Relaxed point defects in CuInS2 (I-42d)

Each is one defect in a periodic cell, named by the atoms that it adds and removes. Nearby atoms may have rearranged, and its site needn't be the most stable one. Unless it was free, the lattice is the bulk crystal's, which may come from another functional.

One S vacancy (Cu12In12S23, charge -2), loosely relaxed in r2SCAN+rVV10:
47
Lattice="2.7482 -8.2446 -5.5453 2.7482 8.2446 -5.5453 8.2446 -2.7482 5.5453" pbc="T T T"
Cu 5.583 -2.656 -8.301
Cu 5.609 2.69 -8.102
S 4.184 -3.937 -7.012
S 6.963 -1.508 -6.9
S 4.137 1.469 -6.862
In 4.822 -6.118 -5.562
Cu 2.774 -2.856 -5.571
In 10.962 -0.042 -5.556
Cu 8.138 -2.924 -5.506
In 5.536 -0.114 -5.495
Cu 2.781 2.781 -5.527
S 6.82 -4.371 -4.303
S 12.657 -3.995 -4.227
S 9.432 -1.461 -4.152
S 7.034 1.376 -4.154
S 4.018 4.179 -4.184
S 3.957 -1.456 -4.149
In 5.575 -2.876 -2.853
Cu 8.21 -5.474 -2.847
In 11.027 -2.774 -2.762
Cu 2.827 0.025 -2.802
Cu 8.243 -0.027 -2.77
In 4.877 -7.551 -2.72
In 5.477 2.752 -2.746
S 9.634 -9.714 -1.469
S 9.631 -4.32 -1.403
S 1.455 -1.25 -1.436
S 6.843 -1.257 -1.395
S 4.154 1.232 -1.409
S 9.661 1.22 -1.417
S 6.906 4.317 -1.421
S 6.97 -6.677 -1.327
S 4.188 -4.233 -1.273
In 8.263 -2.759 -0.019
Cu 5.437 -0.025 0.011
In 8.332 2.827 -0.043
Cu 5.595 -5.495 0.077
In 2.884 -2.612 0.116
S 6.753 1.435 1.282
S 9.912 -7.052 1.429
S 9.794 -1.371 1.367
S 6.764 -4.081 1.469
S 4.127 -1.1 1.541
In 8.363 -5.556 2.725
Cu 5.404 -2.604 2.7
In 8.273 0.111 2.717
Cu 8.312 -2.696 5.335

One S vacancy (Cu12In12S23, charge -1, atomic moments summing to 0.7 μB), relaxed in r2SCAN+rVV10:
47
Lattice="2.7482 -8.2446 -5.5453 2.7482 8.2446 -5.5453 8.2446 -2.7482 5.5453" pbc="T T T"
Cu 5.579 -2.767 -8.263
Cu 5.359 2.994 -8.077
S 4.191 -3.977 -6.926
S 6.95 -1.509 -6.947
S 4.163 1.493 -6.92
Cu 2.798 -2.753 -5.595
Cu 8.226 -2.819 -5.559
In 10.937 -0.017 -5.588
Cu 2.778 2.746 -5.554
In 5.571 -0.06 -5.542
Cu 8.304 2.699 -5.532
In 5.127 -5.81 -5.268
S 6.974 -4.197 -4.224
S 3.981 -1.384 -4.168
S 9.444 -1.41 -4.165
S 3.995 4.124 -4.18
S 12.572 -4.13 -4.137
S 7.025 1.389 -4.141
In 5.13 -7.865 -2.986
Cu 8.24 -5.472 -2.797
In 5.567 -2.766 -2.829
In 11.004 -2.744 -2.778
Cu 2.836 0.043 -2.78
Cu 8.242 -0.011 -2.775
In 5.458 2.734 -2.715
S 9.64 -9.74 -1.422
S 6.899 -6.717 -1.414
S 9.633 -4.272 -1.392
S 1.451 -1.239 -1.425
S 6.859 -1.209 -1.374
S 9.653 1.212 -1.414
S 6.917 4.28 -1.409
S 4.196 -4.242 -1.342
S 4.094 1.258 -1.334
Cu 10.778 5.205 -0.28
In 8.259 -2.73 -0.005
Cu 5.451 0.004 0.017
In 8.272 2.747 -0.017
In 2.832 -2.701 0.081
S 9.832 -6.92 1.342
S 6.73 -4.111 1.396
S 9.807 -1.372 1.379
S 6.739 1.383 1.369
S 4.221 -1.255 1.471
In 8.295 -5.516 2.733
Cu 5.476 -2.698 2.721
In 8.309 0.065 2.771

One In vacancy (Cu12In11S24, charge -3), loosely relaxed in r2SCAN+rVV10:
47
Lattice="2.7482 -8.2446 -5.5453 2.7482 8.2446 -5.5453 8.2446 -2.7482 5.5453" pbc="T T T"
Cu 5.493 0.009 -11.065
Cu 5.592 -2.726 -8.255
Cu 5.444 2.742 -8.26
In 8.104 -0.091 -8.2
S 4.117 -3.979 -6.938
S 6.76 -1.457 -6.809
S 4.238 1.484 -6.824
Cu 8.177 -2.723 -5.6
Cu 2.812 2.717 -5.588
In 5.526 -5.495 -5.546
Cu 2.791 -2.683 -5.497
In 10.94 -0.006 -5.514
Cu 8.205 2.687 -5.503
In 5.506 5.458 -5.536
S 4.029 -1.247 -4.284
S 6.98 1.247 -4.282
S 3.974 -6.845 -4.151
S 7.016 -4.113 -4.139
S 12.534 -4.14 -4.138
S 9.48 -1.44 -4.14
S 3.979 4.105 -4.14
In 5.392 -2.618 -2.902
In 5.596 2.611 -2.913
Cu 8.248 -5.502 -2.78
Cu 2.763 -0.084 -2.825
Cu 8.243 0.056 -2.836
In 10.995 2.731 -2.778
Cu 8.206 5.482 -2.783
In 11.132 -2.644 -2.655
S 9.592 -9.774 -1.387
S 6.867 -6.735 -1.413
S 9.634 -4.268 -1.416
S 4.166 -4.242 -1.41
S 1.369 -1.232 -1.377
S 6.885 -1.221 -1.415
S 4.109 1.223 -1.418
S 9.621 1.223 -1.373
S 6.822 4.248 -1.408
In 8.248 -2.753 -0.032
Cu 5.48 -0.017 -0.031
In 8.247 2.792 -0.014
S 9.777 -6.864 1.358
S 6.712 -4.13 1.373
S 9.771 -1.372 1.376
S 4.24 -1.345 1.396
S 6.715 1.363 1.36
In 8.249 -0.008 2.77

One In vacancy (Cu12In11S24, charge -2, atomic moments summing to 0.9 μB), relaxed in r2SCAN+rVV10:
47
Lattice="2.7482 -8.2446 -5.5453 2.7482 8.2446 -5.5453 8.2446 -2.7482 5.5453" pbc="T T T"
Cu 5.495 0.009 -11.064
Cu 5.585 -2.736 -8.272
Cu 5.444 2.742 -8.273
In 8.117 -0.073 -8.207
S 4.107 -3.979 -6.934
S 6.777 -1.509 -6.832
S 4.247 1.508 -6.83
Cu 8.196 -2.73 -5.586
Cu 2.814 2.719 -5.587
In 5.524 -5.492 -5.543
Cu 2.804 -2.667 -5.485
In 10.952 -0.005 -5.528
Cu 8.196 2.69 -5.501
In 5.509 5.465 -5.541
S 4.039 -1.227 -4.297
S 6.973 1.247 -4.286
S 3.973 -6.848 -4.15
S 7.01 -4.107 -4.131
S 12.531 -4.139 -4.14
S 9.484 -1.425 -4.134
S 3.984 4.096 -4.134
In 5.383 -2.61 -2.894
In 5.597 2.595 -2.892
Cu 8.247 -5.501 -2.777
Cu 2.768 -0.08 -2.825
Cu 8.237 0.062 -2.839
Cu 8.206 5.482 -2.787
In 11.124 -2.653 -2.653
S 9.596 -9.782 -1.388
S 6.861 -6.728 -1.405
S 9.634 -4.267 -1.415
S 4.162 -4.245 -1.406
S 1.365 -1.234 -1.376
S 6.875 -1.214 -1.414
S 4.103 1.217 -1.412
S 9.625 1.211 -1.377
S 6.825 4.256 -1.404
In 8.236 -2.753 -0.036
Cu 5.475 -0.016 -0.023
In 8.241 2.78 -0.007
S 9.788 -6.866 1.352
S 6.709 -4.131 1.375
S 9.769 -1.375 1.372
S 4.236 -1.348 1.401
S 6.708 1.362 1.363
In 8.253 -5.511 2.757
In 8.242 -0.013 2.77

One interstitial S atom (Cu12In12S25, charge -2), loosely relaxed in r2SCAN+rVV10:
49
Lattice="2.7482 -8.2446 -5.5453 2.7482 8.2446 -5.5453 8.2446 -2.7482 5.5453" pbc="T T T"
Cu 5.503 0.009 -11.053
Cu 5.505 -2.819 -8.347
Cu 5.354 2.809 -8.305
S 4.061 -3.995 -7.006
S 6.852 -1.539 -6.977
S 4.024 1.495 -6.927
Cu 8.219 -2.745 -5.566
In 5.478 0.007 -5.588
In 5.401 -5.454 -5.548
In 5.5 5.305 -5.33
Cu 2.899 2.037 -5
S 4.019 -1.475 -4.254
S 6.973 1.451 -4.277
S 12.532 -4.181 -4.189
S 6.96 -4.083 -4.18
S 9.46 -1.358 -4.211
S 3.906 -6.814 -4.096
S 9.266 -6.709 -3.994
S 3.967 3.889 -4.024
In 10.974 -2.807 -2.865
Cu 8.324 0.173 -2.937
In 5.484 -8.213 -2.779
Cu 8.07 -5.383 -2.66
In 5.483 -2.736 -2.743
Cu 8.278 5.513 -2.709
In 5.603 2.695 -2.624
Cu 3.183 -0.384 -2.428
S 9.66 1.811 -2.069
S 6.777 -1.005 -1.594
S 4.047 -4.26 -1.435
S 9.513 -4.141 -1.404
S 9.644 -9.734 -1.341
S 6.779 -6.689 -1.317
S 6.923 4.288 -1.309
S 4.155 1.245 -1.242
S 1.525 -1.301 -1.077
Cu 10.934 -5.451 -0.15
In 8.298 -2.314 -0.128
In 8.328 2.542 -0.061
In 8.271 -8.16 0.019
Cu 5.45 -5.345 -0.001
Cu 5.553 0.045 0.131
S 9.134 0.19 0.321
S 6.635 -3.784 1.1
S 9.794 -6.744 1.344
S 4.271 -1.375 1.449
S 9.732 -2.259 1.909
In 8.457 -4.857 2.458
In 8.255 -0.08 2.595

One interstitial S atom (Cu12In12S25, charge -1, atomic moments summing to 0.8 μB), loosely relaxed in r2SCAN+rVV10:
49
Lattice="2.7482 -8.2446 -5.5453 2.7482 8.2446 -5.5453 8.2446 -2.7482 5.5453" pbc="T T T"
Cu 5.481 -2.755 -8.333
Cu 5.439 2.757 -8.333
S 4.096 -3.958 -6.968
S 6.823 -1.496 -6.963
S 4.033 1.547 -6.963
In 5.446 -5.476 -5.572
Cu 8.179 -2.714 -5.579
In 5.401 0.007 -5.597
Cu 13.709 -2.726 -5.55
In 5.53 5.373 -5.407
Cu 3.019 2.234 -5.027
S 6.924 1.438 -4.326
S 3.939 -6.858 -4.157
S 6.98 -4.092 -4.193
S 12.508 -4.144 -4.189
S 4 -1.489 -4.208
S 9.447 -1.36 -4.23
S 9.287 -6.716 -3.992
S 4.014 4.027 -4.016
Cu 8.066 -0.032 -3.003
In 5.491 -8.206 -2.756
In 10.95 -2.764 -2.844
Cu 8.103 -5.362 -2.661
In 5.505 -2.779 -2.74
In 5.602 2.702 -2.658
Cu 8.265 5.499 -2.742
Cu 3.126 -0.422 -2.404
S 9.238 1.725 -2.088
S 6.792 -1.143 -1.476
S 9.666 -9.724 -1.425
S 4.081 -4.298 -1.407
S 9.55 -4.151 -1.366
S 6.809 -6.672 -1.315
S 6.865 4.345 -1.336
S 1.409 -1.326 -1.205
S 4.206 1.218 -1.249
Cu 10.934 -5.468 -0.106
In 8.269 -8.22 -0.036
Cu 5.52 -5.331 0.047
In 8.422 -2.368 0.011
In 8.203 2.664 0.01
Cu 5.579 0.026 0.138
S 9.208 0.223 0.211
S 6.789 -3.859 1.232
S 9.794 -6.831 1.343
S 4.273 -1.368 1.433
S 10.032 -1.877 1.926
In 8.335 -5.255 2.594
In 8.32 0.013 2.605

One interstitial Cu atom (Cu13In12S24, charge +1), loosely relaxed in r2SCAN+rVV10:
49
Lattice="2.7482 -8.2446 -5.5453 2.7482 8.2446 -5.5453 8.2446 -2.7482 5.5453" pbc="T T T"
Cu 5.519 -2.732 -8.323
Cu 5.495 2.733 -8.308
S 4.192 -3.976 -6.927
S 6.853 -1.498 -6.934
S 4.097 1.573 -6.907
Cu 2.788 -2.798 -5.55
Cu 8.236 2.708 -5.562
Cu 2.758 -8.228 -5.527
In 5.54 -5.538 -5.536
Cu 8.212 -2.704 -5.539
In 5.486 0.031 -5.548
In 10.968 -0.001 -5.52
S 3.974 -6.863 -4.156
S 7.054 -4.13 -4.173
S 3.942 -1.371 -4.191
S 3.939 4.134 -4.177
S 12.552 -4.071 -4.115
S 9.437 -1.37 -4.139
S 7.026 1.372 -4.15
In 5.504 -8.254 -2.788
Cu 8.221 -5.481 -2.756
In 5.428 -2.814 -2.846
In 5.487 2.767 -2.8
In 10.995 -2.705 -2.75
Cu 2.8 -0.045 -2.732
Cu 8.238 0.014 -2.739
S 9.589 -9.798 -1.357
S 6.884 -6.727 -1.403
S 4.111 -4.298 -1.379
S 9.677 -4.345 -1.419
S 6.882 -1.329 -1.432
S 1.375 -1.199 -1.375
S 4.161 1.207 -1.402
S 9.593 1.325 -1.402
S 6.818 4.351 -1.42
In 8.227 -2.934 -0.027
In 2.759 -2.741 0.004
Cu 5.567 -0.023 -0.036
Cu 10.912 0.031 0.001
In 8.251 2.948 -0.01
Cu 8.248 -0.018 0.095
S 6.782 1.384 1.349
S 9.801 -6.889 1.372
S 6.669 -4.17 1.402
S 4.309 -1.356 1.363
S 9.724 -1.416 1.372
In 8.315 -5.467 2.729
Cu 5.496 -2.735 2.754
In 8.247 -0.01 2.911

One interstitial In atom (Cu12In13S24, charge +3), loosely relaxed in r2SCAN+rVV10:
49
Lattice="2.7482 -8.2446 -5.5453 2.7482 8.2446 -5.5453 8.2446 -2.7482 5.5453" pbc="T T T"
Cu 5.518 -2.691 -8.21
S 4.149 1.501 -7.029
S 4.087 -4.097 -6.917
S 6.835 -1.468 -6.92
In 5.576 -5.573 -5.489
Cu 2.767 -2.777 -5.534
Cu 8.136 -2.726 -5.52
In 5.45 0.017 -5.515
In 10.858 0.046 -5.454
Cu 2.773 8.211 -5.515
S 4.044 4.165 -4.277
S 3.937 -6.873 -4.17
S 12.452 -4.171 -4.236
S 3.97 -1.416 -4.16
S 7.064 1.381 -4.222
S 7.089 -4.185 -4.144
S 9.375 -1.411 -4.133
In 5.429 2.632 -2.887
In 5.49 -8.23 -2.794
Cu 8.374 -5.559 -2.805
Cu 2.78 -5.462 -2.795
In 5.544 -2.781 -2.796
In 10.921 -2.765 -2.763
Cu 8.182 -0.008 -2.787
Cu 2.813 -0.033 -2.748
S 6.573 4.438 -1.616
S 6.904 -6.711 -1.448
S 4.147 -4.287 -1.414
S 9.646 -4.324 -1.362
S 1.366 -1.191 -1.402
S 6.877 -1.23 -1.38
S 4.18 1.172 -1.368
S 9.505 1.306 -1.431
S 9.344 -10.004 -1.181
In 7.985 3.064 -0.331
Cu 11.044 -0.079 -0.167
Cu 5.541 -5.492 -0.061
In 2.882 -2.645 -0.101
In 8.218 -2.797 -0.04
Cu 5.644 0.074 0.041
S 9.781 -6.897 1.362
S 6.709 -4.147 1.379
S 4.328 -1.282 1.352
S 6.943 1.339 1.416
In 9.616 1.334 1.366
S 9.762 -1.404 1.456
In 8.307 -5.474 2.726
Cu 5.434 -2.774 2.659
In 8.073 -0.408 3.133

One interstitial In atom (Cu12In13S24, charge +1), loosely relaxed in r2SCAN+rVV10:
49
Lattice="2.7482 -8.2446 -5.5453 2.7482 8.2446 -5.5453 8.2446 -2.7482 5.5453" pbc="T T T"
In 8.247 -0.013 -8.3
Cu 5.029 -2.255 -7.788
S 4.136 1.601 -6.967
S 4.023 -4 -6.763
S 6.873 -1.48 -6.839
Cu 8.257 -2.782 -5.58
Cu 8.233 2.729 -5.573
Cu 2.795 -8.159 -5.517
In 5.537 -5.51 -5.51
In 5.445 0.079 -5.512
S 7.077 -4.125 -4.189
S 9.455 -1.392 -4.219
S 3.932 -1.333 -4.165
S 7.085 1.323 -4.19
S 3.998 -6.849 -4.123
S 12.529 -3.941 -4.106
In 2.216 4.081 -4.117
S 4.645 4.187 -4.1
In 5.514 -2.743 -2.899
Cu 8.204 -5.534 -2.786
Cu 2.773 -5.438 -2.8
Cu 8.192 -0.137 -2.839
Cu 2.67 -0.042 -2.785
In 10.918 -2.667 -2.727
Cu 8.274 5.506 -2.728
In 5.744 2.603 -2.597
S 4.207 -4.276 -1.471
S 4.05 1.217 -1.459
S 9.476 1.231 -1.548
S 9.638 -9.768 -1.361
S 6.875 -6.723 -1.377
S 9.588 -4.31 -1.439
S 6.811 -1.246 -1.417
S 1.348 -1.215 -1.339
S 6.969 4.284 -1.306
Cu 10.461 -0.511 -0.486
In 3.016 -2.589 -0.153
In 8.074 -2.904 -0.089
Cu 5.417 0.005 -0.085
In 8.261 -8.224 0.011
Cu 10.919 -5.406 0.049
In 8.243 2.74 0.127
S 9.62 -1.582 1.325
S 6.58 1.354 1.334
S 9.772 -6.842 1.4
S 6.634 -4.176 1.423
S 4.37 -1.316 1.441
In 8.142 0.007 2.715
In 8.248 -5.489 2.777

One interstitial In atom (Cu12In13S24, charge +2, atomic moments summing to 0.8 μB), relaxed in r2SCAN+rVV10:
49
Lattice="2.7482 -8.2446 -5.5453 2.7482 8.2446 -5.5453 8.2446 -2.7482 5.5453" pbc="T T T"
In 8.245 -0.028 -8.309
Cu 5.216 -2.376 -7.881
S 4.117 1.584 -6.952
S 4.052 -4.053 -6.895
S 6.868 -1.411 -6.764
Cu 2.783 -8.216 -5.518
In 5.514 -5.548 -5.518
Cu 8.237 -2.741 -5.511
In 10.974 0.007 -5.538
In 5.428 0.1 -5.448
S 7.044 -4.151 -4.192
S 3.919 -1.388 -4.187
S 9.466 -1.387 -4.162
S 7.066 1.393 -4.151
In 2.237 4.021 -4.212
S 3.973 -6.88 -4.132
S 12.552 -4.047 -4.127
S 4.565 4.587 -3.771
In 5.493 -2.772 -2.874
Cu 2.764 -5.472 -2.798
Cu 8.207 -5.54 -2.797
Cu 8.212 -0.068 -2.816
Cu 2.715 -0.046 -2.792
In 10.952 -2.727 -2.739
In 5.665 2.682 -2.623
S 4.079 1.208 -1.456
S 9.5 1.294 -1.51
S 6.868 -6.729 -1.39
S 4.169 -4.308 -1.441
S 9.6 -4.333 -1.439
S 1.357 -1.214 -1.369
S 6.826 -1.247 -1.439
S 9.584 -9.835 -1.328
S 6.916 4.351 -1.316
Cu 10.44 -0.504 -0.5
In 2.988 -2.608 -0.15
In 8.101 -2.889 -0.113
Cu 5.489 0.029 -0.093
Cu 5.502 -5.513 -0.026
Cu 10.955 -5.49 -0.011
In 8.17 2.813 0.071
S 6.643 1.356 1.346
S 9.79 -6.885 1.368
S 6.657 -4.161 1.4
S 9.638 -1.543 1.363
S 4.379 -1.288 1.397
In 8.292 -5.474 2.715
Cu 5.496 -2.744 2.764
In 8.068 -0.081 2.766

S in place of one Cu atom (Cu11In12S25, charge +1), loosely relaxed in r2SCAN+rVV10:
48
Lattice="2.7482 -8.2446 -5.5453 2.7482 8.2446 -5.5453 8.2446 -2.7482 5.5453" pbc="T T T"
S 5.935 -0.433 -10.53
Cu 5.431 2.816 -8.282
Cu 5.487 -2.906 -8.169
In 8.345 -0.111 -8.217
S 4.025 -4.028 -6.892
S 6.863 -1.575 -6.897
S 4.113 1.576 -6.893
In 5.476 -5.515 -5.599
In 5.521 0.022 -5.555
Cu 8.22 2.74 -5.561
Cu 8.22 -2.796 -5.499
S 6.976 -4.173 -4.159
S 3.976 -1.375 -4.235
S 9.434 -1.354 -4.196
S 7.028 1.391 -4.158
S 3.955 4.155 -4.159
S 3.971 -6.863 -3.958
S 12.487 -4.217 -3.889
Cu 2.822 0.089 -2.94
Cu 8.231 -5.505 -2.776
In 5.468 -2.733 -2.794
Cu 8.263 0.029 -2.785
In 5.505 2.779 -2.789
In 10.894 -2.619 -2.69
S 1.553 -1.29 -1.661
S 9.552 -9.756 -1.481
S 6.871 -6.696 -1.379
S 4.126 -4.288 -1.406
S 9.588 -4.269 -1.403
S 6.866 -1.197 -1.438
S 4.114 1.227 -1.428
S 9.624 1.268 -1.408
S 6.868 4.338 -1.412
In 8.265 -8.264 -0.061
In 8.241 2.803 -0.058
Cu 10.935 -5.476 -0.004
In 2.732 -2.745 -0.034
In 8.204 -2.732 -0.018
Cu 5.534 0.056 -0.043
Cu 10.981 0.072 -0.007
S 9.753 -6.88 1.349
S 6.653 -4.103 1.337
S 4.277 -1.324 1.284
S 9.752 -1.324 1.316
S 6.716 1.441 1.337
In 8.192 -5.487 2.669
Cu 5.44 -2.69 2.692
In 8.173 -0.02 2.718

S in place of one In atom (Cu12In11S25, charge +1), loosely relaxed in r2SCAN+rVV10:
48
Lattice="2.7482 -8.2446 -5.5453 2.7482 8.2446 -5.5453 8.2446 -2.7482 5.5453" pbc="T T T"
Cu 5.49 -2.739 -8.288
Cu 5.425 2.727 -8.304
In 8.187 0.011 -8.232
S 4.128 -4.017 -6.929
S 4.06 1.658 -6.929
S 6.787 -1.635 -6.785
S 5.443 -0.344 -5.615
In 5.497 -5.558 -5.54
Cu 8.262 -2.795 -5.477
In 11.003 -0.021 -5.533
Cu 8.199 2.772 -5.524
S 4.044 -1.397 -4.314
S 3.935 -6.893 -4.134
S 7.028 -4.184 -4.141
S 12.539 -4.103 -4.149
S 9.456 -1.363 -4.14
S 7.112 1.421 -4.139
S 3.963 4.157 -4.144
Cu 2.832 -0.037 -2.876
In 5.567 -2.751 -2.76
Cu 8.224 0.079 -2.775
In 5.521 2.716 -2.821
Cu 8.259 -5.531 -2.746
In 11.042 -2.683 -2.737
S 1.438 -1.214 -1.459
S 9.634 -9.799 -1.373
S 6.873 -6.72 -1.357
S 9.627 -4.27 -1.413
S 4.121 -4.241 -1.422
S 6.873 -1.188 -1.369
S 4.131 1.199 -1.416
S 9.593 1.275 -1.381
S 6.839 4.306 -1.401
Cu 10.985 -5.512 -0.037
In 2.758 -2.73 0.009
In 8.263 -2.745 -0.014
Cu 0.055 -0.039 -0.019
Cu 5.463 -0.012 0.024
Cu 10.966 0.086 -0.021
In 8.21 2.798 0.024
S 9.781 -6.841 1.378
S 6.7 -4.087 1.372
S 9.8 -1.37 1.361
S 4.242 -1.345 1.448
S 6.712 1.361 1.39
In 8.225 -5.474 2.757
Cu 5.501 -2.734 2.784
In 8.241 -0.033 2.758

Cu in place of one S atom (Cu13In12S23, charge +1), relaxed in r2SCAN+rVV10:
48
Lattice="2.7482 -8.2446 -5.5453 2.7482 8.2446 -5.5453 8.2446 -2.7482 5.5453" pbc="T T T"
Cu 5.559 -2.818 -8.23
Cu 5.292 3.01 -8.116
S 4.18 -4.023 -6.863
S 6.924 -1.521 -6.925
S 4.173 1.473 -6.944
Cu 2.78 -2.749 -5.589
In 10.907 -0.043 -5.569
Cu 2.794 2.728 -5.558
Cu 8.206 -2.818 -5.491
In 5.548 -0.043 -5.492
Cu 8.255 2.706 -5.515
In 5.521 5.504 -5.462
In 5.308 -5.701 -5.319
S 6.959 -4.186 -4.151
S 3.96 -1.394 -4.159
Cu 3.396 -6.998 -4.104
S 12.596 -4.119 -4.09
S 9.423 -1.408 -4.137
S 7.012 1.389 -4.108
S 3.974 4.092 -4.143
In 5.385 -8.119 -2.868
Cu 8.241 -5.499 -2.771
In 10.96 -2.768 -2.754
In 5.514 -2.738 -2.762
Cu 2.812 0.032 -2.775
Cu 8.241 -0.003 -2.757
Cu 8.236 5.485 -2.779
In 5.456 2.726 -2.677
S 9.633 -9.74 -1.408
S 6.854 -6.718 -1.399
S 9.608 -4.295 -1.375
S 1.436 -1.256 -1.427
S 6.867 -1.206 -1.363
S 9.652 1.194 -1.394
S 6.889 4.277 -1.353
S 4.142 -4.266 -1.338
S 4.075 1.212 -1.294
Cu 10.755 5.199 -0.277
In 8.248 -2.738 0.01
Cu 5.498 0.004 0.04
In 8.288 2.739 -0.003
S 9.789 -6.909 1.307
S 6.71 -4.125 1.394
S 9.815 -1.38 1.377
S 4.281 -1.332 1.442
S 6.746 1.392 1.397
In 8.254 -5.524 2.741
In 8.311 0.04 2.754

Cu in place of one S atom (Cu13In12S23, charge -1), loosely relaxed in r2SCAN+rVV10:
48
Lattice="2.7482 -8.2446 -5.5453 2.7482 8.2446 -5.5453 8.2446 -2.7482 5.5453" pbc="T T T"
Cu 5.66 -2.635 -8.236
In 7.946 0.232 -8.172
Cu 5.412 2.846 -8.081
S 4.156 -3.872 -7.045
S 4.155 1.5 -6.782
S 6.991 -1.643 -6.679
Cu 2.772 -2.815 -5.563
In 4.896 -5.858 -5.481
In 10.96 -0.12 -5.542
Cu 8.296 2.691 -5.509
Cu 2.764 2.789 -5.476
Cu 8.222 -3.018 -5.351
In 5.558 -0.093 -5.45
S 6.821 -4.398 -4.192
Cu 3.289 -7.306 -4.07
S 12.853 -3.795 -4.065
S 9.459 -1.483 -4.088
S 3.947 -1.44 -4.13
S 7.027 1.39 -4.098
S 4.001 4.173 -4.13
Cu 8.085 5.518 -2.906
Cu 8.245 -5.527 -2.795
In 5.542 -2.846 -2.815
Cu 2.818 0.032 -2.788
Cu 8.251 -0.03 -2.753
In 11.04 -2.743 -2.657
In 5.465 2.749 -2.672
S 9.526 -9.702 -1.613
S 1.43 -1.299 -1.494
S 9.612 -4.309 -1.38
S 6.832 -1.24 -1.383
S 9.658 1.201 -1.387
S 4.062 1.262 -1.354
S 6.903 4.309 -1.367
S 6.965 -6.736 -1.314
S 4.156 -4.268 -1.294
In 8.24 -2.747 0
Cu 5.484 0.071 -0.011
In 8.46 2.923 0.016
In 2.817 -2.67 0.089
S 6.792 1.494 1.274
S 9.855 -7.022 1.364
S 6.72 -4.129 1.41
S 9.78 -1.379 1.387
S 4.196 -1.173 1.441
In 8.286 -5.592 2.692
In 8.274 0.131 2.697
Cu 8.039 -2.904 5.016

Cu in place of one S atom (Cu13In12S23, charge -3), loosely relaxed in r2SCAN+rVV10:
48
Lattice="2.7482 -8.2446 -5.5453 2.7482 8.2446 -5.5453 8.2446 -2.7482 5.5453" pbc="T T T"
Cu 5.664 -2.553 -8.406
In 7.712 0.482 -8.344
Cu 5.645 2.539 -7.835
S 4.263 -3.849 -7.184
S 6.978 -1.541 -6.85
S 4.077 1.436 -6.684
In 5.305 -5.821 -5.775
Cu 2.908 -2.913 -5.594
Cu 8.25 -2.841 -5.444
In 5.589 -0.116 -5.441
Cu 2.726 2.799 -5.419
Cu 3.419 -6.675 -4.454
S 2.343 -4.719 -4.253
S 6.945 -4.285 -4.246
S 12.63 -3.956 -4.226
S 7.133 1.361 -4.159
S 4.057 4.188 -4.187
S 3.994 -1.481 -4.141
S 9.507 -1.439 -4.08
In 10.879 2.405 -3.199
In 5.539 -2.906 -2.801
Cu 2.756 -0.06 -2.797
In 5.599 2.793 -2.827
Cu 8.233 -5.498 -2.749
In 11.034 -2.775 -2.682
Cu 8.27 -0.046 -2.705
S 1.277 -1.395 -1.64
S 4.287 1.156 -1.589
S 9.444 -9.584 -1.369
S 6.854 -6.704 -1.394
S 6.844 -1.29 -1.385
S 6.905 4.322 -1.377
S 9.647 -4.351 -1.302
S 9.595 1.201 -1.279
S 4.154 -4.205 -1.208
In 2.741 -2.535 -0.009
Cu 5.472 0.004 0.014
In 8.301 2.797 0.029
Cu 5.631 -5.43 0.064
In 8.217 -2.781 0.054
In 8.257 -7.904 0.332
S 9.742 -1.374 1.442
S 4.053 -1.084 1.45
S 6.727 1.404 1.359
S 6.576 -3.901 1.482
Cu 5.298 -2.463 2.765
In 8.224 0.063 2.836
Cu 8.031 -2.919 5.039

Cu in place of one S atom (Cu13In12S23, charge -2, atomic moments summing to 0.7 μB), loosely relaxed in r2SCAN+rVV10:
48
Lattice="2.7482 -8.2446 -5.5453 2.7482 8.2446 -5.5453 8.2446 -2.7482 5.5453" pbc="T T T"
Cu 5.673 -2.584 -8.41
Cu 5.353 2.813 -7.884
S 4.277 -3.86 -7.17
S 6.97 -1.524 -6.875
S 4.06 1.445 -6.736
In 5.383 -5.603 -5.61
Cu 2.933 -2.833 -5.619
Cu 8.282 -2.785 -5.487
In 5.583 -0.085 -5.475
Cu 2.703 2.79 -5.444
S 2.389 -4.753 -4.439
Cu 3.496 -6.671 -4.345
S 7.017 -4.177 -4.187
S 12.583 -4.016 -4.2
S 4.038 4.159 -4.19
S 3.984 -1.425 -4.134
S 9.504 -1.409 -4.104
S 7.092 1.36 -4.141
In 5.12 -7.949 -2.935
In 5.525 -2.827 -2.772
Cu 2.742 -0.025 -2.766
In 5.547 2.763 -2.792
Cu 8.209 -5.505 -2.715
In 10.997 -2.783 -2.708
Cu 8.266 -0.041 -2.721
S 1.285 -1.35 -1.573
S 4.189 1.199 -1.483
S 9.478 -9.629 -1.385
S 6.822 -6.742 -1.4
S 6.851 -1.254 -1.367
S 6.893 4.291 -1.376
S 9.635 -4.342 -1.302
S 4.152 -4.234 -1.258
S 9.588 1.202 -1.31
Cu 10.752 5.303 -0.41
In 2.742 -2.599 -0.008
Cu 5.473 0.01 0.013
In 8.272 2.757 0.019
Cu 5.59 -5.48 0.054
In 8.213 -2.773 0.056
In 8.258 -7.947 0.279
S 9.74 -1.376 1.432
S 4.153 -1.216 1.429
S 6.701 1.403 1.39
S 6.624 -3.999 1.45
In 8.22 -5.841 2.392
Cu 5.394 -2.595 2.773
In 8.231 0.051 2.825
